Relaxed structures from a DFT study of Au on Ga's site in GaN (P63mc)

They can include metastable forms and reference structures, such as a clean host or a free molecule. Learned potentials proposed many of the starting structures, and made any amorphous part.

A periodic cell (AuGa149N150, charge -1, net moment 1 μB), relaxed in HSE06:
300
Lattice="15.9242 0 0 -7.9621 13.7908 0 0 0 15.534" pbc="T T T"
Ga 6.384 1.841 0.001
Ga 9.539 1.841 0.001
Ga 7.962 4.6 -0.001
Ga -3.195 7.366 0.001
Ga 3.194 7.367 0.001
Ga 6.372 7.353 -0.001
Ga 9.551 7.353 -0.001
Ga -4.773 10.099 0.001
Ga 4.771 10.099 0.001
N 3.195 1.839 1.956
N 6.375 1.841 1.957
N 9.548 1.841 1.957
N 12.727 1.839 1.956
N -1.6 4.606 1.956
N 1.598 4.606 1.956
N 4.778 4.598 1.953
N 7.961 4.599 1.954
N 11.145 4.598 1.953
N -3.191 7.359 1.957
N -0.001 7.356 1.952
N 3.189 7.359 1.957
N 6.371 7.354 1.954
N 9.552 7.354 1.954
N -4.777 10.107 1.957
N -1.594 10.113 1.953
N 1.592 10.113 1.953
N 4.776 10.107 1.957
N 7.961 10.111 1.953
N -6.365 12.861 1.956
N -3.184 12.87 1.952
N -0.001 12.872 1.953
N 3.183 12.87 1.952
N 6.364 12.861 1.956
N -0.002 1.839 2.132
Ga 1.612 0.907 2.592
Ga 4.781 0.919 2.586
Ga 7.961 0.919 2.591
Ga 11.141 0.919 2.586
Ga 14.31 0.907 2.592
Ga -0.001 3.702 2.592
Ga 3.181 3.676 2.585
Ga 6.369 3.678 2.588
Ga 9.554 3.678 2.588
Ga 12.741 3.676 2.585
Ga -1.595 6.44 2.586
Ga 1.594 6.44 2.586
Ga 4.777 6.435 2.588
Ga 7.961 6.436 2.589
Ga 11.145 6.435 2.588
Ga -3.185 9.194 2.591
Ga -0.001 9.193 2.584
Ga 3.184 9.194 2.591
Ga 6.37 9.193 2.588
Ga 9.553 9.193 2.588
Ga -4.776 11.948 2.586
Ga 4.774 11.948 2.586
Ga -1.594 11.952 2.584
Ga 1.592 11.952 2.584
Ga 7.961 11.955 2.585
N 4.781 0.918 4.542
N 7.961 0.918 4.544
N 11.142 0.918 4.543
N 3.185 3.678 4.543
N 6.37 3.678 4.542
N 9.553 3.678 4.542
N 12.738 3.678 4.543
N -1.594 6.44 4.543
N 1.593 6.44 4.543
N 4.778 6.436 4.542
N 7.961 6.436 4.543
N 11.145 6.436 4.542
N -3.184 9.194 4.544
N -0.001 9.195 4.54
N 3.183 9.194 4.544
N 6.369 9.192 4.542
N 9.554 9.192 4.542
N -4.775 11.949 4.542
N 4.773 11.949 4.543
N -1.592 11.951 4.54
N 1.591 11.951 4.54
N 7.961 11.951 4.543
N 1.603 0.913 4.555
N 14.319 0.912 4.556
N -0.001 3.691 4.555
Ga -0.001 1.839 5.161
Ga 3.188 1.838 5.179
Ga 6.37 1.839 5.177
Ga 9.553 1.839 5.177
Ga 12.735 1.838 5.179
Ga -1.595 4.6 5.179
Ga 1.593 4.6 5.179
Ga 4.777 4.597 5.175
Ga 7.961 4.597 5.177
Ga 11.146 4.597 5.175
Ga -3.186 7.356 5.177
Ga -0.001 7.356 5.175
Ga 3.185 7.356 5.177
Ga 6.369 7.355 5.177
Ga 9.554 7.355 5.177
Ga -4.778 10.112 5.177
Ga -1.592 10.114 5.177
Ga 1.591 10.114 5.177
Ga 4.776 10.112 5.177
Ga 7.961 10.113 5.175
Ga -6.368 12.868 5.179
Ga -3.184 12.871 5.175
Ga -0.001 12.87 5.177
Ga 3.183 12.87 5.175
Ga 6.367 12.868 5.179
N -0.001 1.839 7.122
N 3.187 1.839 7.132
N 6.37 1.839 7.13
N 9.553 1.839 7.13
N 12.736 1.839 7.132
N -1.595 4.599 7.132
N 1.593 4.599 7.132
N 4.779 4.598 7.128
N 7.961 4.597 7.13
N 11.144 4.598 7.128
N -3.187 7.356 7.13
N -0.001 7.357 7.128
N 3.185 7.356 7.13
N 6.369 7.355 7.13
N 9.553 7.355 7.13
N -4.778 10.112 7.13
N -1.593 10.113 7.131
N 1.591 10.113 7.131
N 4.777 10.112 7.13
N 7.961 10.11 7.128
N -6.369 12.869 7.132
N -3.184 12.87 7.128
N -0.001 12.871 7.131
N 3.182 12.87 7.128
N 6.368 12.869 7.132
Ga 1.589 0.92 7.763
Ga 4.778 0.918 7.765
Ga 7.961 0.919 7.766
Ga 11.145 0.918 7.765
Ga 14.333 0.92 7.763
Ga -0.001 3.675 7.763
Ga 3.186 3.678 7.763
Ga 6.369 3.677 7.766
Ga 9.554 3.677 7.766
Ga 12.737 3.678 7.763
Ga -1.593 6.437 7.765
Ga 1.591 6.437 7.765
Ga 4.777 6.435 7.766
Ga 7.961 6.436 7.767
Ga 11.146 6.435 7.766
Ga -3.185 9.194 7.766
Ga -0.001 9.194 7.768
Ga 3.184 9.194 7.766
Ga 6.369 9.194 7.766
Ga 9.554 9.194 7.766
Ga 7.961 11.95 7.763
Ga -4.776 11.951 7.765
Ga -1.593 11.952 7.768
Ga 1.592 11.952 7.768
Ga 4.775 11.951 7.765
N 1.591 0.919 9.715
N 4.78 0.917 9.714
N 7.961 0.919 9.718
N 11.143 0.917 9.714
N 14.332 0.919 9.715
N -0.001 3.677 9.715
N 3.188 3.68 9.709
N 6.37 3.678 9.718
N 9.553 3.678 9.718
N 12.735 3.68 9.71
N -1.593 6.44 9.714
N 1.592 6.44 9.714
N 4.777 6.436 9.718
N 7.961 6.435 9.719
N 11.146 6.436 9.718
N -3.185 9.194 9.718
N -0.001 9.194 9.72
N 3.184 9.194 9.718
N 6.369 9.193 9.718
N 9.554 9.193 9.718
N -4.774 11.95 9.714
N 4.773 11.95 9.714
N 7.961 11.947 9.71
N -1.593 11.952 9.72
N 1.592 11.952 9.72
Ga 3.187 1.841 10.348
Ga 12.736 1.841 10.348
Ga -1.596 4.598 10.348
Ga 1.595 4.598 10.348
Ga -6.371 12.867 10.348
Ga 6.369 12.867 10.348
Ga -0.001 1.839 10.367
Ga 6.369 1.838 10.356
Ga 9.554 1.838 10.356
Ga 4.777 4.597 10.356
Ga 7.961 4.596 10.356
Ga 11.146 4.597 10.356
Ga -3.185 7.355 10.356
Ga -0.001 7.353 10.359
Ga 3.184 7.355 10.356
Ga 6.369 7.355 10.356
Ga 9.554 7.355 10.356
Ga -4.778 10.113 10.356
Ga -1.593 10.113 10.357
Ga 1.592 10.113 10.357
Ga 4.776 10.113 10.356
Ga 7.961 10.113 10.356
Ga -3.187 12.872 10.359
Ga -0.001 12.871 10.357
Ga 3.185 12.872 10.359
N 0 1.838 12.323
N 3.198 1.847 12.287
N 6.372 1.84 12.305
N 9.551 1.84 12.305
N 12.725 1.846 12.288
N -1.607 4.605 12.288
N 1.606 4.605 12.287
N 4.781 4.599 12.307
N 7.962 4.598 12.307
N 11.142 4.599 12.307
N -3.188 7.357 12.305
N -0.001 7.354 12.31
N 3.187 7.357 12.305
N 6.37 7.354 12.307
N 9.553 7.354 12.307
N -4.778 10.109 12.305
N -1.593 10.113 12.309
N 1.592 10.113 12.309
N 4.776 10.109 12.305
N 7.961 10.108 12.307
N -6.37 12.855 12.287
N -3.186 12.872 12.309
N -0.001 12.871 12.309
N 3.185 12.872 12.31
N 6.369 12.855 12.288
Ga 1.614 0.906 12.941
Ga 7.961 0.921 12.945
Ga 14.31 0.906 12.942
Ga 0 3.702 12.942
Ga 3.183 3.677 12.942
Ga 6.369 3.677 12.945
Ga 9.554 3.677 12.945
Ga 12.74 3.676 12.942
Ga 4.776 6.436 12.945
Ga 7.961 6.435 12.944
Ga 11.147 6.436 12.945
Ga -3.187 9.193 12.945
Ga -0.001 9.192 12.947
Ga 3.185 9.193 12.945
Ga 6.369 9.194 12.945
Ga 9.554 9.194 12.945
Ga -1.595 11.953 12.947
Ga 1.593 11.953 12.947
Ga 7.962 11.953 12.942
Ga 4.777 0.923 12.951
Ga 11.146 0.923 12.951
Ga -1.596 6.434 12.951
Ga 1.595 6.434 12.951
Ga -4.781 11.95 12.951
Ga 4.78 11.95 12.951
N 1.824 0.785 14.826
N 14.099 0.785 14.828
N 0 3.946 14.828
N 4.825 0.92 14.899
N 7.962 0.918 14.896
N 11.098 0.92 14.899
N 3.194 3.683 14.894
N 6.375 3.681 14.898
N 9.549 3.681 14.898
N 12.729 3.683 14.894
N 4.783 6.438 14.898
N 7.961 6.435 14.897
N 11.14 6.438 14.898
N -1.618 6.477 14.899
N 1.617 6.477 14.899
N -3.185 9.194 14.896
N -0.001 9.198 14.898
N 3.183 9.194 14.896
N 6.37 9.187 14.898
N 9.553 9.187 14.898
N -4.755 11.909 14.899
N -1.589 11.95 14.898
N 1.588 11.95 14.898
N 4.753 11.909 14.899
N 7.962 11.941 14.894
Au -0.001 1.838 15.519
Ga 3.211 1.836 15.529
Ga 12.711 1.836 15.53
Ga -1.604 4.622 15.53
Ga 1.603 4.622 15.53
Ga 4.778 4.598 15.53
Ga 11.145 4.598 15.53
Ga -0.001 7.352 15.525
Ga -1.594 10.113 15.53
Ga 1.592 10.113 15.53
Ga 7.962 10.111 15.53
Ga -6.354 12.849 15.529
Ga 6.353 12.848 15.53
Ga -3.188 12.873 15.525
Ga -0.001 12.872 15.53
Ga 3.187 12.873 15.525

A periodic cell (AuGa149N150, charge -1, net moment 1 μB), relaxed in HSE06:
300
Lattice="15.9242 0 0 -7.9621 13.7908 0 0 0 15.534" pbc="T T T"
Ga 9.557 1.839 0
Ga 12.749 1.843 0.01
Ga 7.964 4.596 -0.001
Ga 11.156 4.595 0
Ga 9.555 7.35 -0.001
Ga -3.188 7.361 0
Ga 3.193 7.366 0
Ga 6.372 7.351 -0.001
Ga -4.773 10.101 -0.001
Ga 4.777 10.107 0.001
Ga 6.374 12.851 0.011
Au 0.133 1.685 0.166
N 3.166 1.835 1.939
N -6.372 12.872 1.948
N -3.189 12.872 1.947
N 6.363 1.84 1.952
N 9.544 1.84 1.955
N 12.72 1.839 1.964
N -1.607 4.617 1.959
N 1.585 4.606 1.957
N 4.77 4.595 1.95
N 7.958 4.597 1.953
N 11.143 4.598 1.956
N -3.195 7.364 1.956
N -0.003 7.36 1.952
N 3.187 7.359 1.955
N 6.368 7.353 1.953
N 9.55 7.354 1.953
N -4.782 10.112 1.954
N -1.596 10.116 1.952
N 1.591 10.115 1.953
N 4.775 10.108 1.956
N 7.959 10.114 1.953
N -0.003 12.873 1.952
N 3.18 12.871 1.956
N 6.357 12.865 1.967
N -0.07 1.868 2.267
Ga 1.571 0.919 2.611
Ga 4.762 0.922 2.577
Ga 7.954 0.92 2.587
Ga 11.134 0.92 2.59
Ga 14.282 0.903 2.647
Ga -0.02 3.72 2.628
Ga 3.168 3.675 2.578
Ga 6.363 3.678 2.584
Ga 9.552 3.679 2.588
Ga 12.742 3.679 2.591
Ga -1.6 6.446 2.586
Ga 1.591 6.44 2.584
Ga 4.774 6.434 2.585
Ga 7.959 6.435 2.588
Ga 11.144 6.436 2.588
Ga -3.189 9.198 2.588
Ga -0.003 9.195 2.584
Ga 3.182 9.194 2.59
Ga 6.368 9.193 2.587
Ga 9.551 9.194 2.586
Ga 4.77 11.945 2.593
Ga -4.784 11.955 2.582
Ga -1.598 11.955 2.583
Ga 1.589 11.953 2.587
Ga 7.959 11.959 2.586
N 4.774 0.921 4.534
N 7.956 0.919 4.541
N 11.133 0.919 4.546
N 3.18 3.679 4.539
N 6.367 3.679 4.538
N 9.55 3.678 4.542
N 12.734 3.679 4.55
N -1.599 6.446 4.544
N 1.592 6.445 4.542
N 4.775 6.437 4.54
N 7.959 6.436 4.542
N 11.143 6.437 4.543
N -3.188 9.198 4.542
N -0.003 9.198 4.54
N 3.181 9.195 4.543
N 6.366 9.192 4.542
N 9.552 9.193 4.54
N 4.767 11.945 4.547
N -4.78 11.95 4.539
N -1.596 11.954 4.538
N 1.587 11.952 4.542
N 7.957 11.951 4.545
N 1.6 0.912 4.572
N 14.293 0.901 4.601
N -0.007 3.713 4.589
Ga -0.014 1.845 5.151
Ga 3.183 1.841 5.179
Ga 6.364 1.839 5.171
Ga 9.546 1.839 5.178
Ga 12.72 1.842 5.198
Ga -1.604 4.61 5.192
Ga 1.593 4.608 5.186
Ga 4.773 4.597 5.17
Ga 7.958 4.597 5.176
Ga 11.143 4.598 5.178
Ga -3.189 7.36 5.177
Ga -0.003 7.358 5.175
Ga 3.183 7.357 5.176
Ga 6.367 7.354 5.176
Ga 9.552 7.355 5.177
Ga -4.78 10.114 5.173
Ga -1.595 10.116 5.175
Ga 1.589 10.114 5.177
Ga 4.773 10.11 5.179
Ga 7.959 10.112 5.174
Ga -6.372 12.868 5.183
Ga -3.189 12.873 5.169
Ga -0.004 12.872 5.176
Ga 3.179 12.871 5.179
Ga 6.359 12.86 5.195
N -0.005 1.841 7.121
N 3.188 1.842 7.131
N 6.37 1.84 7.125
N 9.55 1.84 7.132
N 12.727 1.843 7.146
N -1.603 4.604 7.141
N 1.596 4.604 7.135
N 4.78 4.6 7.123
N 7.961 4.597 7.13
N 11.141 4.599 7.131
N -3.189 7.358 7.13
N -0.002 7.358 7.129
N 3.185 7.357 7.129
N 6.369 7.354 7.129
N 9.552 7.354 7.13
N -4.779 10.111 7.126
N -1.594 10.114 7.129
N 1.591 10.114 7.131
N 4.775 10.111 7.132
N 7.96 10.108 7.126
N -6.371 12.866 7.134
N -3.184 12.871 7.122
N -0.002 12.872 7.13
N 3.181 12.871 7.133
N 6.365 12.863 7.143
Ga 1.587 0.922 7.753
Ga 4.779 0.918 7.758
Ga 7.96 0.92 7.766
Ga 11.141 0.919 7.774
Ga 14.33 0.921 7.758
Ga -0.002 3.679 7.755
Ga 3.187 3.682 7.759
Ga 6.368 3.678 7.763
Ga 9.553 3.678 7.768
Ga 12.733 3.681 7.773
Ga -1.594 6.441 7.769
Ga 1.591 6.441 7.767
Ga 4.776 6.436 7.764
Ga 7.961 6.435 7.766
Ga 11.145 6.436 7.768
Ga -3.186 9.195 7.766
Ga -0.002 9.195 7.768
Ga 3.183 9.194 7.768
Ga 6.368 9.193 7.766
Ga 9.553 9.193 7.765
Ga 4.772 11.949 7.771
Ga 7.959 11.946 7.763
Ga -4.775 11.95 7.759
Ga -1.594 11.953 7.765
Ga 1.59 11.952 7.769
N 1.595 0.918 9.705
N 4.787 0.915 9.706
N 7.965 0.919 9.718
N 11.145 0.917 9.723
N 14.331 0.918 9.71
N 0.001 3.683 9.705
N 3.191 3.685 9.703
N 6.371 3.677 9.716
N 9.555 3.677 9.721
N 12.736 3.678 9.719
N -1.592 6.441 9.717
N 1.593 6.443 9.715
N 4.778 6.437 9.717
N 7.963 6.435 9.719
N 11.147 6.435 9.72
N -3.183 9.193 9.717
N 0 9.195 9.72
N 3.185 9.195 9.72
N 6.369 9.192 9.718
N 9.555 9.192 9.717
N -4.769 11.946 9.706
N 4.773 11.95 9.721
N 7.959 11.943 9.708
N -1.591 11.951 9.718
N 1.593 11.952 9.721
Ga 0 1.844 10.343
Ga 3.195 1.845 10.326
Ga 1.596 4.599 10.344
Ga -6.369 12.861 10.327
Ga 6.372 12.87 10.347
Ga 6.372 1.838 10.353
Ga 9.556 1.838 10.36
Ga 12.742 1.839 10.354
Ga -1.592 4.598 10.351
Ga 4.778 4.598 10.354
Ga 7.963 4.596 10.356
Ga 11.149 4.596 10.361
Ga -3.183 7.354 10.358
Ga 0.001 7.354 10.36
Ga 3.185 7.355 10.357
Ga 6.37 7.354 10.356
Ga 9.556 7.354 10.356
Ga -4.776 10.112 10.354
Ga -1.592 10.113 10.356
Ga 1.593 10.113 10.358
Ga 4.778 10.113 10.358
Ga 7.962 10.11 10.355
Ga -3.185 12.871 10.352
Ga 0 12.871 10.357
Ga 3.186 12.871 10.362
N 0.009 1.843 12.287
N 6.378 1.839 12.304
N 9.56 1.838 12.31
N 12.744 1.84 12.301
N 3.212 1.853 12.262
N -1.599 4.601 12.288
N 1.609 4.605 12.281
N 4.785 4.6 12.304
N 7.966 4.596 12.308
N 11.149 4.595 12.312
N -3.184 7.354 12.307
N 0.002 7.354 12.31
N 3.189 7.358 12.306
N 6.372 7.354 12.308
N 9.556 7.352 12.308
N -4.775 10.107 12.303
N -1.591 10.113 12.308
N 1.594 10.114 12.31
N 4.78 10.112 12.309
N 7.963 10.105 12.306
N -6.368 12.843 12.262
N -3.184 12.871 12.304
N 0.002 12.871 12.309
N 3.189 12.871 12.313
N 6.375 12.863 12.292
Ga 1.617 0.908 12.862
Ga 4.778 0.923 12.938
Ga 7.967 0.92 12.945
Ga 14.351 0.92 12.933
Ga 3.184 3.678 12.932
Ga 6.372 3.677 12.943
Ga 9.559 3.677 12.947
Ga 12.752 3.676 12.947
Ga 4.778 6.436 12.944
Ga 7.964 6.434 12.944
Ga 11.151 6.434 12.946
Ga -3.184 9.191 12.945
Ga 0.001 9.191 12.947
Ga 3.187 9.194 12.946
Ga 6.371 9.192 12.945
Ga 9.557 9.191 12.943
Ga -4.78 11.95 12.942
Ga -1.593 11.952 12.944
Ga 1.596 11.953 12.948
Ga 4.787 11.954 12.95
Ga 7.966 11.951 12.934
Ga 11.159 0.922 12.951
Ga 0.009 3.69 12.954
Ga -1.59 6.427 12.953
Ga 1.596 6.429 12.951
N 1.796 0.784 14.728
N 14.213 0.825 14.847
N 0.008 3.88 14.824
N 4.809 0.919 14.891
N 7.969 0.92 14.897
N 11.141 0.921 14.902
N 3.19 3.682 14.887
N 6.374 3.679 14.896
N 9.557 3.679 14.9
N 12.744 3.679 14.901
N 4.783 6.437 14.897
N 7.963 6.433 14.897
N 11.145 6.435 14.899
N -1.611 6.467 14.9
N 1.616 6.473 14.899
N -3.183 9.194 14.896
N 0.002 9.2 14.898
N 3.188 9.2 14.897
N 6.371 9.187 14.899
N 9.556 9.185 14.897
N -4.758 11.916 14.893
N 4.771 11.93 14.901
N 7.965 11.935 14.889
N -1.588 11.952 14.896
N 1.594 11.954 14.9
Ga 3.194 1.835 15.505
Ga 6.38 1.84 15.531
Ga -1.571 4.604 15.528
Ga 1.583 4.611 15.524
Ga 4.773 4.595 15.528
Ga 0.001 7.352 15.525
Ga -1.592 10.113 15.53
Ga 1.594 10.114 15.532
Ga 7.965 10.107 15.53
Ga -6.36 12.856 15.515
Ga -3.188 12.87 15.522
Ga 0.002 12.872 15.531
Ga 3.192 12.872 15.532

A periodic cell (AuGa149N150, charge +1, net moment 3 μB), relaxed in DD-r2SCAN (18.4% exact exchange):
300
Lattice="15.8551 0 0 -7.9275 13.7309 0 0 0 15.4707" pbc="T T T"
Au -0.001 1.831 0.004
Ga 3.226 1.849 0.015
Ga 6.354 1.834 0
Ga 9.498 1.834 0
Ga 12.626 1.849 0.015
Ga -1.631 4.617 0.015
Ga 1.628 4.617 0.015
Ga 4.767 4.584 0
Ga 7.926 4.58 -0.001
Ga 11.085 4.584 0
Ga -3.182 7.333 0
Ga -0.001 7.332 0
Ga 3.179 7.334 0
Ga 6.343 7.322 -0.001
Ga 9.509 7.322 -0.001
Ga -4.754 10.056 0
Ga -1.585 10.07 -0.001
Ga 1.583 10.07 -0.001
Ga 4.751 10.056 0
Ga 7.926 10.055 0
Ga -6.331 12.758 0.015
Ga -3.165 12.811 0
Ga -0.001 12.814 -0.001
Ga 3.162 12.811 0
Ga 6.328 12.758 0.015
N 3.175 1.832 1.949
N 6.343 1.833 1.943
N 9.509 1.833 1.943
N 12.678 1.832 1.949
N -1.59 4.581 1.949
N 1.587 4.581 1.949
N 4.754 4.577 1.944
N 7.926 4.578 1.943
N 11.098 4.577 1.944
N -3.175 7.324 1.943
N -0.001 7.323 1.944
N 3.172 7.325 1.944
N 6.341 7.323 1.943
N 9.511 7.323 1.943
N -4.758 10.067 1.944
N -1.587 10.069 1.943
N 1.585 10.069 1.943
N 4.755 10.067 1.943
N 7.926 10.07 1.944
N -6.342 12.811 1.949
N -3.173 12.816 1.944
N -0.001 12.816 1.943
N 3.17 12.816 1.944
N 6.339 12.811 1.949
N -0.001 1.831 2.121
Ga 1.629 0.889 2.615
Ga 4.768 0.912 2.585
Ga 7.926 0.914 2.58
Ga 11.084 0.912 2.585
Ga 14.223 0.889 2.615
Ga -0.001 3.714 2.615
Ga 3.175 3.665 2.591
Ga 6.343 3.663 2.58
Ga 9.509 3.663 2.58
Ga 12.677 3.665 2.591
Ga -1.591 6.421 2.585
Ga 1.588 6.421 2.585
Ga 4.758 6.409 2.58
Ga 7.926 6.408 2.579
Ga 11.095 6.409 2.58
Ga -3.171 9.155 2.58
Ga -0.001 9.157 2.579
Ga 3.168 9.155 2.58
Ga 6.341 9.151 2.58
Ga 9.512 9.151 2.58
Ga -4.749 11.891 2.585
Ga -1.584 11.899 2.579
Ga 1.582 11.899 2.579
Ga 4.746 11.891 2.585
Ga 7.926 11.894 2.591
N 1.591 0.911 4.545
N 4.757 0.915 4.525
N 7.926 0.915 4.522
N 11.096 0.915 4.525
N 14.261 0.911 4.545
N -0.001 3.67 4.545
N 3.169 3.662 4.529
N 6.341 3.662 4.522
N 9.511 3.662 4.522
N 12.683 3.662 4.529
N -1.588 6.409 4.525
N 1.585 6.409 4.525
N 4.755 6.408 4.522
N 7.926 6.408 4.522
N 11.097 6.408 4.522
N -3.172 9.154 4.523
N -0.001 9.154 4.522
N 3.169 9.154 4.522
N 6.34 9.154 4.522
N 9.512 9.154 4.522
N -4.757 11.899 4.525
N -1.587 11.9 4.522
N 1.584 11.9 4.521
N 4.754 11.899 4.525
N 7.926 11.9 4.529
Ga -0.001 1.831 5.165
Ga 3.179 1.833 5.17
Ga 6.344 1.832 5.158
Ga 9.509 1.832 5.158
Ga 12.673 1.833 5.17
Ga -1.594 4.584 5.17
Ga 1.591 4.584 5.17
Ga 4.76 4.58 5.159
Ga 7.926 4.578 5.157
Ga 11.093 4.58 5.159
Ga -3.175 7.325 5.158
Ga -0.001 7.327 5.159
Ga 3.172 7.325 5.158
Ga 6.342 7.323 5.157
Ga 9.511 7.323 5.157
Ga -4.757 10.066 5.158
Ga -1.586 10.07 5.157
Ga 1.584 10.07 5.157
Ga 4.755 10.066 5.158
Ga 7.926 10.064 5.159
Ga -6.341 12.806 5.17
Ga -3.17 12.814 5.159
Ga -0.001 12.815 5.157
Ga 3.167 12.814 5.159
Ga 6.338 12.806 5.17
N -0.001 1.831 7.107
N 3.172 1.831 7.109
N 6.342 1.832 7.101
N 9.511 1.832 7.101
N 12.68 1.831 7.109
N -1.588 4.579 7.109
N 1.586 4.579 7.109
N 4.757 4.578 7.101
N 7.926 4.578 7.1
N 11.095 4.578 7.101
N -3.173 7.324 7.101
N -0.001 7.325 7.101
N 3.171 7.324 7.101
N 6.341 7.323 7.1
N 9.511 7.323 7.1
N -4.758 10.068 7.101
N -1.587 10.07 7.1
N 1.584 10.07 7.1
N 4.755 10.068 7.101
N 7.926 10.067 7.101
N -6.343 12.814 7.109
N -3.171 12.815 7.101
N -0.001 12.816 7.1
N 3.169 12.815 7.101
N 6.34 12.813 7.109
Ga 1.586 0.914 7.736
Ga 4.76 0.913 7.735
Ga 7.926 0.915 7.734
Ga 11.092 0.913 7.735
Ga 14.266 0.914 7.736
Ga -0.001 3.664 7.736
Ga 3.175 3.665 7.735
Ga 6.342 3.662 7.734
Ga 9.51 3.662 7.734
Ga 12.678 3.665 7.735
Ga -1.588 6.413 7.735
Ga 1.585 6.413 7.735
Ga 4.756 6.409 7.734
Ga 7.926 6.408 7.734
Ga 11.096 6.409 7.734
Ga -3.172 9.154 7.734
Ga -0.001 9.156 7.734
Ga 3.169 9.155 7.734
Ga 6.34 9.152 7.734
Ga 9.512 9.152 7.734
Ga -4.754 11.897 7.735
Ga -1.585 11.899 7.734
Ga 1.583 11.899 7.734
Ga 4.751 11.897 7.735
Ga 7.926 11.895 7.735
N 1.586 0.915 9.685
N 4.759 0.914 9.678
N 7.926 0.915 9.678
N 11.093 0.914 9.678
N 14.267 0.915 9.685
N -0.001 3.664 9.685
N 3.174 3.664 9.677
N 6.341 3.662 9.679
N 9.511 3.662 9.679
N 12.679 3.664 9.677
N -1.587 6.412 9.678
N 1.584 6.412 9.678
N 4.756 6.409 9.679
N 7.926 6.408 9.679
N 11.097 6.408 9.679
N -3.172 9.154 9.678
N -0.001 9.155 9.679
N 3.169 9.155 9.678
N 6.34 9.153 9.679
N 9.512 9.153 9.679
N -4.754 11.898 9.678
N -1.586 11.9 9.679
N 1.583 11.9 9.679
N 4.751 11.898 9.678
N 7.926 11.896 9.677
Ga -0.001 1.831 10.3
Ga 3.179 1.834 10.299
Ga 6.344 1.832 10.31
Ga 9.509 1.832 10.31
Ga 12.673 1.834 10.299
Ga -1.595 4.584 10.299
Ga 1.592 4.584 10.299
Ga 4.76 4.58 10.311
Ga 7.926 4.578 10.311
Ga 11.093 4.58 10.311
Ga -3.175 7.325 10.31
Ga -0.001 7.326 10.311
Ga 3.172 7.325 10.31
Ga 6.341 7.323 10.311
Ga 9.511 7.323 10.311
Ga -4.757 10.066 10.31
Ga -1.587 10.07 10.311
Ga 1.584 10.07 10.311
Ga 4.754 10.066 10.31
Ga 7.926 10.064 10.311
Ga -6.342 12.806 10.299
Ga -3.17 12.814 10.311
Ga -0.001 12.815 10.311
Ga 3.167 12.814 10.311
Ga 6.339 12.806 10.299
N 3.18 1.837 12.246
N 12.672 1.837 12.246
N -1.597 4.584 12.246
N 1.594 4.584 12.246
N -6.343 12.804 12.246
N 6.34 12.804 12.246
N -0.001 1.831 12.269
N 6.343 1.832 12.256
N 9.509 1.832 12.256
N 4.757 4.578 12.258
N 7.926 4.578 12.257
N 11.095 4.578 12.258
N -3.175 7.325 12.256
N -0.001 7.323 12.258
N 3.172 7.325 12.256
N 6.341 7.323 12.257
N 9.511 7.323 12.257
N -4.758 10.067 12.256
N -1.587 10.069 12.256
N 1.584 10.07 12.256
N 4.755 10.067 12.255
N 7.926 10.067 12.258
N -3.172 12.816 12.258
N -0.001 12.816 12.256
N 3.17 12.816 12.257
Ga 1.604 0.904 12.83
Ga 14.248 0.904 12.83
Ga -0.001 3.684 12.83
Ga 4.764 0.914 12.885
Ga 7.926 0.914 12.887
Ga 11.089 0.914 12.885
Ga 3.175 3.665 12.884
Ga 6.343 3.662 12.889
Ga 9.509 3.662 12.889
Ga 12.677 3.665 12.884
Ga -1.59 6.416 12.885
Ga 1.587 6.416 12.885
Ga 4.757 6.41 12.889
Ga 7.926 6.408 12.889
Ga 11.095 6.41 12.889
Ga -3.171 9.155 12.887
Ga -0.001 9.156 12.889
Ga 3.169 9.155 12.887
Ga 6.34 9.151 12.889
Ga 9.512 9.151 12.889
Ga -4.753 11.893 12.885
Ga -1.585 11.899 12.889
Ga 1.582 11.899 12.889
Ga 4.75 11.893 12.885
Ga 7.926 11.894 12.884
N 1.734 0.829 14.777
N 14.118 0.829 14.777
N 4.774 0.912 14.833
N 7.926 0.912 14.833
N 11.078 0.912 14.833
N 3.173 3.664 14.836
N 6.343 3.662 14.835
N 9.51 3.662 14.835
N 12.679 3.664 14.836
N -0.001 3.835 14.777
N -1.593 6.426 14.833
N 1.591 6.426 14.833
N 4.756 6.41 14.835
N 7.926 6.408 14.834
N 11.096 6.41 14.835
N -3.17 9.156 14.833
N -0.001 9.156 14.834
N 3.167 9.156 14.833
N 6.34 9.152 14.835
N 9.513 9.152 14.835
N -4.745 11.886 14.833
N -1.585 11.899 14.834
N 1.582 11.899 14.834
N 4.743 11.886 14.833
N 7.926 11.896 14.836
